Relaxed structures from a DFT study of Zr at the coincidence interface of Ru(0001) with β-Si3N4(0001)

They can include metastable forms and reference structures, such as a clean host or a free molecule. Learned potentials proposed many of the starting structures, and made any amorphous part.

A slab (N96Ru149Si72Zr), relaxed in r2SCAN with the first 67 atoms held:
318
Lattice="13.5215 0 0 -6.7608 11.71 0 0 0 35.77" pbc="T T F"
N 11.282 1.07 15.294
N 2.063 1.39 15.295
N 6.953 1.432 15.294
N 4.525 4.998 15.295
N 0.169 5.326 15.295
N 8.827 5.316 15.28
N -2.257 8.893 15.28
N 2.044 9.211 15.294
N 6.948 9.215 15.28
Si 5.221 1.648 15.429
Si -1.186 2.462 15.429
Si 9.543 3.704 15.356
Si -1.563 5.524 15.421
Si 5.563 6.399 15.421
Si 2.723 7.604 15.429
Si 5.194 9.401 15.356
Si -1.219 10.318 15.356
Si -4.003 11.5 15.421
N 4.496 0.027 15.486
N -2.228 3.9 15.486
N 4.488 7.787 15.486
N 9.013 0.001 16.692
Si 10.805 0.17 16.692
Si 7.971 1.469 16.692
N 8.974 2.833 16.679
N 2.252 3.904 16.69
Si 8.375 6.158 16.708
N -4.508 7.808 16.66
Si -2.761 8.08 16.708
Si 7.904 9.185 16.708
Si 1.502 10.075 16.692
N -0.181 10.261 16.679
N 4.724 10.329 16.679
Si 1.597 2.174 16.758
N -0.166 2.264 16.848
N 4.882 2.631 16.848
Si 4.079 4.202 16.758
Si 1.082 5.337 16.758
N 2.041 6.818 16.848
N -2.109 6.414 16.856
N 6.606 6.427 16.856
N -4.501 10.583 16.856
Ru -3.128 5.488 18.645
Ru 6.313 7.772 18.645
Ru -3.189 10.163 18.645
Ru 2.24 0.791 18.666
Ru -0.457 0.888 18.69
Ru 6.22 3.066 18.69
Ru 9.002 3.11 18.708
Ru 4.955 5.45 18.666
Ru 7.588 5.405 18.734
Ru -0.438 5.472 18.666
Ru -1.716 7.775 18.734
Ru 0.995 7.76 18.69
Ru -0.434 10.147 18.708
Ru -5.877 10.243 18.734
Ru 4.95 10.166 18.708
Ru 4.944 0.763 18.763
Ru 3.578 3.05 18.85
Ru -1.814 3.144 18.763
Ru 0.849 3.183 18.85
Ru 2.329 5.48 18.85
Ru -4.508 7.808 18.815
Ru 3.627 7.806 18.763
Ru 7.614 0.785 18.866
Ru 10.392 0.82 18.866
Ru 2.272 10.108 18.866
N 4.504 0.002 6.501
N -2.253 3.906 6.501
N 4.506 7.806 6.501
N 11.256 1.064 6.7
N 2.05 1.437 6.707
N 6.972 1.412 6.701
N 4.491 4.963 6.707
N 0.216 5.314 6.707
N 8.81 5.338 6.695
N -2.268 8.867 6.695
N 2.051 9.238 6.7
N 6.976 9.219 6.694
Si 2.808 0.047 6.946
Si 5.39 1.45 6.946
Si 12.079 2.415 6.946
Si 9.569 3.949 6.934
Si -1.367 5.352 6.946
Si 5.316 6.315 6.945
Si 2.81 7.849 6.946
Si 5.393 9.256 6.934
Si -1.444 10.219 6.934
Si 10.762 0.188 8.05
Si 7.978 1.423 8.05
Si 8.298 6.202 8.046
Si -2.76 7.992 8.046
Si 7.979 9.23 8.046
Si 1.539 10.103 8.05
N 9.013 0.001 8.078
Si 1.538 2.299 8.059
N 9.059 2.851 8.141
N 2.252 3.905 8.089
Si 4.001 4.089 8.059
Si 1.219 5.327 8.059
N -4.508 7.808 8.072
N 4.698 10.247 8.141
N -0.238 10.326 8.141
N 4.696 2.44 8.155
N -0.238 2.521 8.155
N -2.063 6.343 8.152
N 6.522 6.423 8.152
N 2.299 6.754 8.155
N -4.462 10.658 8.152
N 4.505 0.001 9.554
N 11.294 1.004 9.569
N 1.978 1.429 9.577
N 7.005 1.475 9.569
Si 5.247 1.623 9.624
Si -1.221 2.452 9.624
Si 9.491 3.737 9.607
N -2.255 3.905 9.554
N 4.534 4.905 9.577
N 8.739 5.333 9.563
N 0.245 5.38 9.577
Si -1.512 5.526 9.622
Si 5.539 6.354 9.622
Si 2.731 7.639 9.624
N 4.507 7.807 9.554
N -2.228 8.809 9.563
N 1.98 9.235 9.569
N 7.006 9.283 9.563
Si 5.249 9.43 9.607
Si -1.222 10.257 9.607
Si -4.031 11.544 9.622
N 9.013 0.001 11.02
Si 10.769 0.186 11.006
Si 7.976 1.429 11.006
Si 1.534 2.293 11.014
N 9.011 2.868 11.027
N 2.252 3.905 11.026
Si 4.007 4.088 11.014
Si 1.216 5.333 11.014
Si 8.294 6.198 10.999
N -2.024 6.376 11.047
N 6.531 6.372 11.047
N -4.508 7.808 11.006
Si -2.755 7.99 10.999
Si 7.978 9.236 10.999
Si 1.535 10.099 11.006
N -0.229 10.276 11.027
N 4.735 10.279 11.027
N -4.511 10.676 11.047
N -0.229 2.47 11.05
N 4.735 2.473 11.05
N 2.251 6.771 11.05
N 8.771 5.327 12.441
N -2.239 8.839 12.441
N 6.986 9.258 12.441
N 4.503 0.003 12.498
N 11.289 1.031 12.45
N 2.009 1.422 12.459
N 6.983 1.457 12.45
Si 5.223 1.619 12.501
Si -1.212 2.475 12.501
Si 9.512 3.72 12.467
N -2.252 3.906 12.498
N 4.525 4.935 12.459
N 0.224 5.358 12.459
Si -1.535 5.52 12.497
Si 5.546 6.377 12.497
Si 2.747 7.62 12.501
N 4.506 7.804 12.498
N 2.007 9.225 12.45
Si 5.224 9.419 12.467
Si -1.218 10.284 12.467
Si -4.014 11.527 12.497
N 9.013 0.001 13.917
Si 10.776 0.182 13.882
Si 7.976 1.437 13.882
Si 1.538 2.287 13.895
N -0.219 2.464 13.944
N 4.735 2.485 13.944
N 9.019 2.868 13.894
N 2.252 3.905 13.924
Si 4.011 4.094 13.895
Si 1.209 5.333 13.895
Si 8.296 6.196 13.873
N -2.031 6.381 13.94
N 6.539 6.376 13.94
N 2.241 6.765 13.944
N -4.508 7.808 13.896
Si -2.754 7.993 13.873
Si 7.975 9.235 13.873
Si 1.528 10.094 13.882
N -0.233 10.283 13.894
N 4.732 10.273 13.894
N -4.511 10.667 13.94
Ru 0.915 1.538 20.807
Ru 3.589 1.502 20.829
Ru 6.285 1.565 20.814
Ru 11.734 1.576 20.815
Ru -0.495 3.943 20.829
Ru 4.968 3.926 20.808
Ru 7.648 3.887 20.795
Ru 10.34 3.92 20.769
Ru 0.872 6.241 20.807
Ru 9.008 6.203 20.79
Ru 3.662 6.26 20.829
Ru -3.118 8.603 20.789
Ru -0.433 8.583 20.795
Ru 2.259 8.562 20.815
Ru 4.985 8.599 20.769
Ru 7.627 8.609 20.789
Ru -1.807 10.897 20.767
Ru 6.304 10.946 20.793
Ru 8.99 1.58 20.887
Ru 2.252 3.902 20.863
Ru -1.827 6.234 20.873
Ru 6.31 6.27 20.873
Ru -4.489 10.914 20.873
Ru 0.894 10.898 20.886
Ru 3.634 10.937 20.887
Ru 9.012 3.146 22.949
Ru 2.256 5.481 22.949
Ru 7.664 5.463 22.94
Ru 10.349 5.461 22.947
Ru -1.803 7.811 22.94
Ru 6.312 7.824 22.948
Ru -3.145 10.14 22.947
Ru 7.657 10.149 22.94
Ru 2.248 0.774 22.956
Ru 4.961 0.763 22.964
Ru 7.644 0.778 22.955
Ru 10.37 0.798 22.955
Ru 13.066 0.783 22.953
Ru 0.886 3.119 22.951
Ru 3.614 3.112 22.95
Ru 6.308 3.12 22.952
Ru 11.699 3.13 22.963
Ru -0.457 5.472 22.954
Ru 4.964 5.466 22.953
Ru -4.509 7.807 22.962
Ru 0.904 7.809 22.953
Ru 3.618 7.819 22.965
Ru -0.472 10.138 22.95
Ru 2.265 10.139 22.954
Ru 4.977 10.14 22.95
Ru 0.907 1.562 25.104
Ru 3.597 1.56 25.103
Ru 6.304 1.565 25.108
Ru 9.011 1.562 25.105
Ru 11.723 1.562 25.109
Ru -0.449 3.908 25.103
Ru 2.252 3.902 25.127
Ru 4.952 3.907 25.104
Ru 7.66 3.905 25.104
Ru 10.359 3.907 25.109
Ru -1.801 6.242 25.122
Ru 0.895 6.237 25.104
Ru 3.61 6.238 25.102
Ru 6.305 6.243 25.121
Ru 9.01 6.245 25.105
Ru -3.157 8.583 25.104
Ru -0.455 8.584 25.102
Ru 2.25 8.578 25.108
Ru 4.963 8.589 25.108
Ru 7.663 8.586 25.104
Ru -4.507 10.929 25.124
Ru -1.807 10.92 25.108
Ru 0.901 10.925 25.106
Ru 3.605 10.928 25.106
Ru 6.312 10.926 25.104
Ru 4.96 0.771 27.239
Ru 7.661 0.777 27.228
Ru 10.364 0.776 27.229
Ru 13.067 0.773 27.237
Ru 6.313 3.119 27.237
Ru 9.011 3.12 27.229
Ru 11.71 3.119 27.24
Ru 7.664 5.462 27.241
Ru 10.36 5.463 27.243
Ru -1.806 7.806 27.24
Ru 0.896 7.809 27.237
Ru 3.609 7.81 27.239
Ru 6.311 7.806 27.242
Ru -3.155 10.14 27.242
Ru -0.451 10.144 27.227
Ru 2.252 10.147 27.23
Ru 4.957 10.148 27.228
Ru 7.659 10.141 27.24
Ru 2.252 0.79 27.256
Ru 0.906 3.123 27.255
Ru 3.598 3.122 27.254
Ru -0.443 5.454 27.257
Ru 2.252 5.458 27.25
Ru 4.946 5.455 27.257
Ru 9.013 7.803 27.258
Ru 0.862 1.484 29.298
Ru 3.642 1.48 29.297
Ru 6.309 1.557 29.274
Ru 9.012 1.551 29.276
Ru 11.718 1.555 29.274
Ru -0.537 3.905 29.299
Ru 5.038 3.904 29.299
Ru 7.662 3.901 29.287
Ru 10.362 3.903 29.287
Ru -1.799 6.24 29.306
Ru 6.303 6.239 29.306
Ru 9.012 6.249 29.291
Ru 0.855 6.311 29.297
Ru 3.651 6.313 29.297
Ru -3.159 8.579 29.289
Ru -0.456 8.589 29.287
Ru 2.251 8.579 29.273
Ru 4.962 8.59 29.287
Ru 7.664 8.579 29.288
Ru -4.51 10.936 29.305
Ru -1.805 10.918 29.287
Ru 0.907 10.931 29.277
Ru 3.597 10.932 29.278
Ru 6.309 10.919 29.287
Zr 2.252 3.9 29.667

A slab (N96Ru150Si72Zr), relaxed in r2SCAN with the first 67 atoms held:
319
Lattice="13.5215 0 0 -6.7608 11.71 0 0 0 35.77" pbc="T T F"
N 11.282 1.07 15.294
N 2.063 1.39 15.295
N 6.953 1.432 15.294
N 4.525 4.998 15.295
N 0.169 5.326 15.295
N 8.827 5.316 15.28
N -2.257 8.893 15.28
N 2.044 9.211 15.294
N 6.948 9.215 15.28
Si 5.221 1.648 15.429
Si -1.186 2.462 15.429
Si 9.543 3.704 15.356
Si -1.563 5.524 15.421
Si 5.563 6.399 15.421
Si 2.723 7.604 15.429
Si 5.194 9.401 15.356
Si -1.219 10.318 15.356
Si -4.003 11.5 15.421
N 4.496 0.027 15.486
N -2.228 3.9 15.486
N 4.488 7.787 15.486
N 9.013 0.001 16.692
Si 10.805 0.17 16.692
Si 7.971 1.469 16.692
N 8.974 2.833 16.679
N 2.252 3.904 16.69
Si 8.375 6.158 16.708
N -4.508 7.808 16.66
Si -2.761 8.08 16.708
Si 7.904 9.185 16.708
Si 1.502 10.075 16.692
N -0.181 10.261 16.679
N 4.724 10.329 16.679
Si 1.597 2.174 16.758
N -0.166 2.264 16.848
N 4.882 2.631 16.848
Si 4.079 4.202 16.758
Si 1.082 5.337 16.758
N 2.041 6.818 16.848
N -2.109 6.414 16.856
N 6.606 6.427 16.856
N -4.501 10.583 16.856
Ru -3.128 5.488 18.645
Ru 6.313 7.772 18.645
Ru -3.189 10.163 18.645
Ru 2.24 0.791 18.666
Ru -0.457 0.888 18.69
Ru 6.22 3.066 18.69
Ru 9.002 3.11 18.708
Ru 4.955 5.45 18.666
Ru 7.588 5.405 18.734
Ru -0.438 5.472 18.666
Ru -1.716 7.775 18.734
Ru 0.995 7.76 18.69
Ru -0.434 10.147 18.708
Ru -5.877 10.243 18.734
Ru 4.95 10.166 18.708
Ru 4.944 0.763 18.763
Ru 3.578 3.05 18.85
Ru -1.814 3.144 18.763
Ru 0.849 3.183 18.85
Ru 2.329 5.48 18.85
Ru -4.508 7.808 18.815
Ru 3.627 7.806 18.763
Ru 7.614 0.785 18.866
Ru 10.392 0.82 18.866
Ru 2.272 10.108 18.866
Zr 6.978 4.124 5.943
N -2.252 3.917 6.504
N 4.512 7.736 6.503
N -2.233 11.704 6.517
Si 9.458 3.611 6.588
Si 5.673 6.29 6.623
N 11.272 1.082 6.69
N 2.101 1.441 6.692
N 6.862 1.861 6.743
N 0.217 5.341 6.711
N -2.268 8.846 6.679
N 2.038 9.19 6.704
N 6.953 9.231 6.691
N 4.977 4.682 6.809
N 8.522 5.103 6.836
Si 2.806 0.025 6.948
Si 12.082 2.446 6.933
Si 5.365 9.197 6.93
Si -1.446 10.191 6.941
Si 5.294 1.467 7.035
Si -1.369 5.316 6.965
Si 2.855 7.83 6.965
N 8.968 0.014 7.996
Si 10.751 0.195 8.017
Si 1.558 2.307 8.043
N 2.292 3.923 8.031
N 9.02 7.79 8.033
Si -2.755 7.97 8.041
Si 7.959 9.211 8.033
Si 1.542 10.089 8.032
Si 7.987 1.48 8.073
N -0.215 2.52 8.139
Si 4.046 4.066 8.112
Si 1.225 5.335 8.053
Si 8.259 6.213 8.131
N -2.087 6.323 8.148
N 4.67 10.236 8.118
N -0.243 10.362 8.128
N -4.464 10.642 8.146
N 9.104 2.805 8.17
N 6.533 6.49 8.2
N 2.339 6.724 8.161
N 4.59 2.375 8.261
N 11.296 0.992 9.549
N 1.976 1.426 9.566
N 6.981 1.467 9.565
Si -1.21 2.44 9.608
Si 9.517 3.722 9.566
N -2.229 3.893 9.554
N 4.537 4.919 9.585
N 8.767 5.327 9.58
N 0.251 5.38 9.57
Si -1.513 5.512 9.62
Si 5.54 6.387 9.593
Si 2.739 7.638 9.625
N 4.496 7.83 9.569
N -2.22 8.794 9.551
N 1.969 9.234 9.558
N 7.003 9.292 9.556
Si 5.239 9.441 9.596
Si -1.225 10.246 9.612
Si -4.046 11.535 9.623
N -2.267 11.684 9.576
Si 5.222 1.589 9.686
N 9.011 0.004 10.995
Si 10.771 0.188 10.994
Si 7.982 1.439 11.001
Si 1.532 2.289 11.009
N -0.227 2.457 11.044
N 9.015 2.873 11.017
N 2.253 3.903 11.011
Si 4.007 4.096 11.023
Si 1.216 5.335 11.01
Si 8.286 6.189 11.007
N -2.02 6.372 11.043
N 6.525 6.375 11.048
N 9.011 7.805 10.993
Si -2.756 7.981 10.995
Si 7.971 9.232 10.995
Si 1.535 10.099 10.998
N -0.23 10.273 11.025
N 4.736 10.286 11.024
N -4.518 10.673 11.048
N 4.729 2.473 11.082
N 2.249 6.772 11.05
N 11.286 1.032 12.443
N 6.986 1.456 12.448
N 8.77 5.326 12.446
N -2.241 8.836 12.435
N 2.007 9.229 12.445
N 6.983 9.257 12.439
N 4.504 0.002 12.502
N 2.01 1.421 12.456
Si 5.226 1.618 12.522
Si -1.213 2.474 12.495
Si 9.511 3.718 12.459
N -2.251 3.905 12.496
N 4.521 4.939 12.464
N 0.225 5.354 12.456
Si -1.535 5.517 12.495
Si 5.547 6.381 12.493
Si 2.747 7.621 12.501
N 4.504 7.806 12.501
Si 5.221 9.421 12.463
Si -1.219 10.281 12.468
Si -4.015 11.525 12.498
N 9.014 0.001 13.911
Si 10.777 0.183 13.878
Si 7.979 1.439 13.882
Si 1.536 2.286 13.893
N -0.22 2.462 13.94
N 9.02 2.868 13.892
N 2.251 3.904 13.92
Si 4.008 4.096 13.898
Si 1.208 5.333 13.894
Si 8.294 6.195 13.874
N -2.029 6.381 13.938
N 6.538 6.377 13.941
N 2.239 6.766 13.943
N -4.509 7.808 13.892
Si -2.754 7.992 13.871
Si 7.973 9.234 13.871
Si 1.529 10.094 13.88
N -0.232 10.281 13.893
N 4.733 10.274 13.893
N -4.512 10.666 13.939
N 4.735 2.486 13.952
Ru 0.914 1.54 20.808
Ru 3.59 1.503 20.829
Ru 6.285 1.567 20.815
Ru 11.733 1.577 20.816
Ru -0.496 3.944 20.829
Ru 4.967 3.926 20.808
Ru 7.648 3.888 20.795
Ru 10.339 3.921 20.769
Ru 0.873 6.243 20.806
Ru 9.008 6.204 20.791
Ru 3.66 6.262 20.828
Ru -3.118 8.604 20.791
Ru -0.434 8.585 20.795
Ru 2.259 8.564 20.817
Ru 4.985 8.601 20.769
Ru 7.626 8.611 20.791
Ru -1.807 10.897 20.767
Ru 6.304 10.947 20.794
Ru 8.99 1.582 20.888
Ru 2.252 3.903 20.854
Ru -1.829 6.236 20.871
Ru 6.312 6.272 20.871
Ru -4.49 10.914 20.87
Ru 0.893 10.899 20.888
Ru 3.634 10.938 20.889
Ru 2.247 0.777 22.945
Ru 0.882 3.121 22.949
Ru 3.617 3.114 22.948
Ru -0.457 5.474 22.944
Ru 2.255 5.486 22.948
Ru 4.963 5.468 22.944
Ru 7.664 5.464 22.939
Ru 10.347 5.463 22.947
Ru -1.803 7.814 22.94
Ru 6.311 7.827 22.947
Ru -3.145 10.143 22.947
Ru 7.655 10.152 22.94
Ru 4.961 0.767 22.965
Ru 7.644 0.779 22.958
Ru 10.368 0.799 22.958
Ru 13.065 0.787 22.954
Ru 6.306 3.121 22.953
Ru 9.011 3.147 22.954
Ru 11.701 3.131 22.964
Ru -4.51 7.81 22.959
Ru 0.905 7.812 22.953
Ru 3.615 7.822 22.965
Ru -0.472 10.141 22.954
Ru 2.264 10.143 22.958
Ru 4.976 10.143 22.955
Ru 0.902 1.566 25.111
Ru 3.6 1.564 25.109
Ru 6.305 1.567 25.114
Ru 9.011 1.565 25.114
Ru 11.721 1.565 25.116
Ru -0.452 3.908 25.109
Ru 2.251 3.906 25.088
Ru 4.953 3.908 25.111
Ru 7.658 3.908 25.107
Ru 10.361 3.91 25.112
Ru -1.808 6.248 25.115
Ru 0.898 6.245 25.111
Ru 3.605 6.245 25.11
Ru 9.009 6.247 25.103
Ru 6.309 6.251 25.114
Ru -3.156 8.588 25.102
Ru -0.454 8.587 25.107
Ru 2.249 8.584 25.114
Ru 4.96 8.592 25.113
Ru 7.66 8.592 25.102
Ru -4.508 10.928 25.116
Ru -1.807 10.927 25.113
Ru 0.9 10.93 25.115
Ru 3.604 10.932 25.116
Ru 6.31 10.932 25.109
Ru -0.45 0.783 27.248
Ru 2.251 0.783 27.237
Ru 4.954 0.781 27.25
Ru 7.66 0.783 27.24
Ru 10.363 0.783 27.241
Ru 0.898 3.125 27.241
Ru 3.603 3.124 27.241
Ru 6.306 3.126 27.248
Ru 9.01 3.126 27.241
Ru -0.454 5.466 27.237
Ru 2.251 5.467 27.24
Ru 4.955 5.467 27.236
Ru 7.661 5.468 27.239
Ru 10.361 5.469 27.242
Ru -1.808 7.809 27.24
Ru 0.897 7.806 27.249
Ru 6.31 7.81 27.242
Ru -3.158 10.147 27.242
Ru -0.453 10.148 27.241
Ru 7.66 10.148 27.24
Ru 2.251 10.15 27.242
Ru 4.957 10.152 27.241
Ru -1.806 3.126 27.251
Ru 3.605 7.808 27.251
Ru 9.012 7.808 27.253
Ru 0.898 1.567 29.289
Ru 3.603 1.562 29.288
Ru 6.308 1.565 29.288
Ru 9.011 1.563 29.288
Ru 11.717 1.562 29.288
Ru -0.454 3.905 29.288
Ru 2.252 3.905 29.281
Ru 4.952 3.903 29.288
Ru 7.66 3.906 29.287
Ru 10.362 3.908 29.288
Ru -1.805 6.247 29.293
Ru 0.902 6.246 29.288
Ru 3.603 6.248 29.288
Ru 6.306 6.247 29.293
Ru 9.011 6.247 29.29
Ru -3.158 8.589 29.29
Ru -0.455 8.59 29.288
Ru 2.249 8.587 29.288
Ru 4.958 8.591 29.288
Ru 7.659 8.589 29.29
Ru -4.511 10.933 29.294
Ru -1.807 10.929 29.288
Ru 0.9 10.932 29.288
Ru 3.602 10.933 29.289
Ru 6.309 10.929 29.287
